Relaxed crystal structures

CuAsSe (Pbcn), relaxed in r2SCAN:
{"group": "Pbcn", "cell": {"a": 11.785, "b": 6.786, "c": 19.265}, "sites": [["Cu", "8d", 0.1674, 0.1843, 0.1396], ["Cu", "8d", 0.1684, 0.4759, 0.3056], ["Cu", "8d", 0.1699, 0.1426, 0.4714], ["As", "8d", 0.015, 0.0024, 0.684], ["As", "8d", 0.016, 0.3511, 0.8539], ["As", "8d", 0.0167, 0.3225, 0.5169], ["Se", "8d", 0.1656, 0.1434, 0.3471], ["Se", "8d", 0.1661, 0.4819, 0.6814], ["Se", "8d", 0.1665, 0.1874, 0.0152]]}

AgAuSe (P21/m), relaxed in r2SCAN:
{"group": "P2_1/m", "cell": {"a": 4.107, "b": 7.421, "c": 4.572, "beta": 104.88}, "sites": [["Ag", "2e", 0.4236, 0.25, 0.7338], ["Au", "2a", 0, 0, 0], ["Se", "2e", 0.8605, 0.25, 0.2982]]}

AgAuSe (C2/m), relaxed in r2SCAN:
{"group": "C2/m", "cell": {"a": 11.759, "b": 13.039, "c": 8.916, "beta": 128.43}, "sites": [["Au", "2a", 0, 0, 0], ["Au", "2b", 0, 0.5, 0], ["Au", "4f", 0.25, 0.25, 0.5], ["Au", "8j", 0.8347, 0.15, 0.2244], ["Ag", "4i", 0.2285, 0, 0.5731], ["Ag", "4h", 0, 0.3227, 0.5], ["Ag", "8j", 0.9633, 0.307, 0.1359], ["Se", "4i", -0.0282, 0, 0.2518], ["Se", "4i", 0.4964, 0, 0.7181], ["Se", "8j", 0.7105, 0.3065, 0.2087]]}

AgAuSe (C2/m), relaxed in r2SCANh:
{"group": "C2/m", "cell": {"a": 11.609, "b": 13.185, "c": 8.922, "beta": 127.82}, "sites": [["Au", "2a", 0, 0, 0], ["Au", "2b", 0, 0.5, 0], ["Au", "4f", 0.25, 0.25, 0.5], ["Au", "8j", 0.8362, 0.1487, 0.2268], ["Ag", "4i", 0.23, 0, 0.5629], ["Ag", "4h", 0, 0.3251, 0.5], ["Ag", "8j", 0.9627, 0.3079, 0.1359], ["Se", "4i", -0.0281, 0, 0.251], ["Se", "4i", 0.5015, 0, 0.7239], ["Se", "8j", 0.7114, 0.303, 0.2096]]}

AgAuSe (C2/m), relaxed in r2SCAN:
{"group": "C2/m", "cell": {"a": 10.172, "b": 14.052, "c": 9.408, "beta": 127.96}, "sites": [["Ag", "2a", 0, 0, 0], ["Ag", "2b", 0, 0.5, 0], ["Au", "4f", 0.25, 0.25, 0.5], ["Au", "8j", 0.8481, 0.1449, 0.2409], ["Au", "4i", 0.2897, 0, 0.5389], ["Ag", "4h", 0, 0.3682, 0.5], ["Ag", "8j", 0.9518, 0.3198, 0.138], ["Se", "4i", -0.0033, 0, 0.2677], ["Se", "4i", 0.586, 0, 0.7963], ["Se", "8j", 0.7056, 0.2908, 0.2175]]}

AgAuSe (C2/m), relaxed in r2SCAN:
{"group": "C2/m", "cell": {"a": 14.681, "b": 13.833, "c": 10.469, "beta": 94.89}, "sites": [["Ag", "4g", 0, 0.1116, 0], ["Ag", "4h", 0, 0.3551, 0.5], ["Ag", "4i", 0.2182, 0, 0.6995], ["Ag", "4i", 0.2537, 0, 0.2533], ["Ag", "8j", 0.1723, 0.3247, 0.3496], ["Ag", "8j", 0.192, 0.1835, 0.8666], ["Au", "4i", 0.0258, 0, 0.7658], ["Au", "4i", 0.4779, 0, 0.7223], ["Au", "8j", 0.008, 0.2494, 0.7573], ["Au", "8j", 0.1205, 0.3518, 0.011], ["Au", "8j", 0.1293, 0.1451, 0.515], ["Se", "4i", 0.1141, 0, 0.3801], ["Se", "4i", 0.1577, 0, 0.9268], ["Se", "4i", 0.3531, 0, 0.5534], ["Se", "4i", 0.3891, 0, 0.1187], ["Se", "8j", 0.1347, 0.2073, 0.1456], ["Se", "8j", 0.1469, 0.2885, 0.6498]]}

AgAuSe (C2/m), relaxed in r2SCAN:
{"group": "C2/m", "cell": {"a": 14.07, "b": 12.73, "c": 11.881, "beta": 90.55}, "sites": [["Ag", "4g", 0, 0.1662, 0], ["Ag", "4h", 0, 0.3329, 0.5], ["Ag", "4i", 0.2214, 0, 0.7067], ["Ag", "4i", 0.2515, 0, 0.25], ["Ag", "8j", 0.1826, 0.3031, 0.3549], ["Ag", "8j", 0.1857, 0.1932, 0.8549], ["Au", "4i", 0.0135, 0, 0.7116], ["Au", "4i", 0.4833, 0, 0.7924], ["Au", "8j", 0.0002, 0.2513, 0.7517], ["Au", "8j", 0.134, 0.3457, 0.0326], ["Au", "8j", 0.1354, 0.1537, 0.5336], ["Se", "4i", 0.1277, 0, 0.4103], ["Se", "4i", 0.1131, 0, 0.8833], ["Se", "4i", 0.3874, 0, 0.6197], ["Se", "4i", 0.3736, 0, 0.0886], ["Se", "8j", 0.1428, 0.1878, 0.1507], ["Se", "8j", 0.1419, 0.313, 0.6507]]}

AgCuSe (C2/m), relaxed in r2SCAN:
{"group": "C2/m", "cell": {"a": 13.861, "b": 12.275, "c": 11.134, "beta": 88.18}, "sites": [["Ag", "4g", 0, 0.1796, 0], ["Ag", "4h", 0, 0.3285, 0.5], ["Ag", "4i", 0.2191, 0, 0.6947], ["Ag", "4i", 0.2539, 0, 0.2552], ["Ag", "8j", 0.1865, 0.2992, 0.3739], ["Ag", "8j", 0.1918, 0.185, 0.8709], ["Cu", "4i", 0.0205, 0, 0.6806], ["Cu", "4i", 0.4778, 0, 0.824], ["Cu", "8j", -0.0071, 0.2739, 0.7607], ["Cu", "8j", 0.1217, 0.3506, 0.0475], ["Cu", "8j", 0.1222, 0.1498, 0.5501], ["Se", "4i", 0.1216, 0, 0.425], ["Se", "4i", 0.0893, 0, 0.8671], ["Se", "4i", 0.4007, 0, 0.6433], ["Se", "4i", 0.3774, 0, 0.0753], ["Se", "8j", 0.144, 0.194, 0.154], ["Se", "8j", 0.1368, 0.3091, 0.6562]]}
